Relaxed structures from a DFT study of O at the Σ5 (310)[001] symmetric tilt grain boundary in bcc Mo

They can include metastable forms and reference structures, such as a clean host or a free molecule. Learned potentials proposed many of the starting structures, and made any amorphous part.

A bicrystal and its third vector (Mo130O), relaxed in r2SCAN:
131
Lattice="7.8769 4.9818 0.0037 -7.8769 4.9818 -0.0037 0.0124 0 26.437" pbc="T T T"
Mo 1.576 4.442 0.001
Mo 4.725 4.439 0.005
Mo -0.002 9.423 0.006
Mo -1.994 1.497 1.187
Mo 1.157 1.498 1.194
Mo -3.571 6.48 1.193
Mo -0.419 6.478 1.193
Mo 2.731 6.481 1.193
Mo -3.471 3.495 2.111
Mo -0.32 3.495 2.112
Mo 2.832 3.496 2.115
Mo -1.895 8.477 2.115
Mo 1.256 8.478 2.113
Mo -0.333 0.485 3.11
Mo -5.06 5.468 3.109
Mo -1.909 5.467 3.113
Mo 1.242 5.467 3.114
Mo 4.392 5.467 3.113
Mo -1.901 2.494 4.11
Mo 1.249 2.495 4.116
Mo -3.477 7.476 4.118
Mo -0.324 7.477 4.115
Mo 2.825 7.477 4.119
Mo -6.627 4.48 5.098
Mo -3.478 4.479 5.097
Mo -0.327 4.482 5.097
Mo 2.825 4.48 5.102
Mo 5.976 4.482 5.108
Mo -0.326 1.492 6.095
Mo -5.051 6.472 6.092
Mo -1.901 6.474 6.093
Mo 1.249 6.472 6.097
Mo 4.399 6.472 6.095
Mo -5.054 3.488 7.106
Mo -1.908 3.493 7.097
Mo 1.249 3.491 7.106
Mo 4.402 3.493 7.105
Mo -0.326 8.47 7.103
Mo -6.629 5.479 8.087
Mo -3.479 5.484 8.085
Mo -0.325 5.48 8.096
Mo 2.824 5.48 8.101
Mo 5.975 5.482 8.099
Mo -3.474 2.48 9.077
Mo -0.318 2.482 9.081
Mo 2.829 2.49 9.082
Mo -1.897 7.464 9.077
Mo 1.251 7.466 9.085
Mo -5.065 4.496 10.101
Mo -1.906 4.488 10.083
Mo 1.251 4.492 10.088
Mo 4.393 4.486 10.102
Mo -0.34 9.472 10.091
Mo 1.263 1.463 11.04
Mo -1.89 1.484 11.082
Mo -3.449 6.451 11.054
Mo -0.318 6.478 11.084
Mo 2.827 6.459 11.092
Mo -3.581 3.487 12.01
Mo -0.458 3.541 11.973
Mo 2.75 3.476 12.039
Mo -2.004 8.454 12.034
Mo 1.147 8.46 12.026
Mo -0.132 0.573 13.147
O 1.588 1.812 13.219
Mo -1.538 5.542 13.243
Mo 1.588 5.522 13.219
Mo 4.714 5.542 13.195
Mo -4.569 5.556 13.284
Mo -2.697 3.472 14.401
Mo 0.425 3.477 14.396
Mo -1.12 8.469 14.425
Mo 2.028 8.459 14.412
Mo 3.634 3.54 14.461
Mo 0.349 6.46 15.346
Mo -1.252 1.469 15.38
Mo 1.913 1.463 15.398
Mo -2.811 6.466 15.353
Mo 3.494 6.478 15.354
Mo -4.361 4.491 16.344
Mo -1.217 4.487 16.333
Mo 1.925 4.492 16.347
Mo 0.364 9.478 16.334
Mo 5.082 4.488 16.355
Mo -2.804 2.482 17.358
Mo 0.347 2.49 17.352
Mo 3.494 2.482 17.353
Mo -1.226 7.462 17.358
Mo 1.925 7.466 17.354
Mo -5.949 5.479 18.344
Mo -2.799 5.482 18.339
Mo 0.352 5.48 18.338
Mo 3.502 5.48 18.343
Mo 6.656 5.484 18.353
Mo -4.374 3.488 19.332
Mo -1.225 3.493 19.333
Mo 1.928 3.491 19.333
Mo 5.085 3.493 19.342
Mo 0.354 8.469 19.329
Mo 0.351 1.49 20.339
Mo -4.374 6.473 20.336
Mo -1.223 6.472 20.343
Mo 1.928 6.472 20.342
Mo 5.078 6.474 20.345
Mo -5.95 4.48 21.333
Mo -2.799 4.482 21.33
Mo 0.352 4.48 21.332
Mo 3.504 4.482 21.337
Mo 6.655 4.479 21.342
Mo -1.223 2.494 22.317
Mo 1.928 2.495 22.322
Mo -2.798 7.476 22.324
Mo 0.352 7.477 22.32
Mo 3.501 7.477 22.324
Mo 0.36 0.486 23.326
Mo -4.366 5.467 23.325
Mo -1.215 5.467 23.326
Mo 1.936 5.467 23.325
Mo 5.087 5.467 23.326
Mo -2.804 3.495 24.32
Mo 0.346 3.497 24.32
Mo 3.498 3.495 24.323
Mo -1.229 8.477 24.324
Mo 1.922 8.478 24.326
Mo -1.129 1.499 25.242
Mo 2.021 1.498 25.244
Mo -2.706 6.479 25.247
Mo 0.446 6.481 25.245
Mo 3.597 6.478 25.245
Mo -4.71 4.442 26.429
Mo -1.56 4.439 26.433

A bicrystal and its third vector (Mo26O), relaxed in r2SCAN:
27
Lattice="3.1508 0 -0.0043 1.5754 4.9818 -0.0005 -0.0363 0.0089 26.5627" pbc="T T T"
Mo 1.574 4.444 0.001
Mo 1.146 1.505 1.192
Mo 2.829 3.503 2.118
Mo 2.806 0.492 3.113
Mo 1.235 2.5 4.117
Mo 2.817 4.486 5.105
Mo 2.821 1.498 6.098
Mo 1.233 3.501 7.108
Mo 1.232 0.507 8.086
Mo 2.825 2.48 9.084
Mo 4.388 4.496 10.125
Mo 1.267 1.468 11.069
Mo 2.695 3.538 11.994
Mo 3.118 0.471 13.279
O 1.548 1.911 13.274
Mo 3.522 3.552 14.583
Mo 1.81 1.485 15.491
Mo 1.839 4.514 16.442
Mo 3.403 2.496 17.483
Mo 1.843 0.525 18.478
Mo 1.843 3.518 19.458
Mo 3.406 1.515 20.467
Mo 3.409 4.504 21.46
Mo 1.84 2.518 22.449
Mo 0.269 0.509 23.453
Mo 3.397 3.521 24.448
Mo 1.93 1.523 25.374
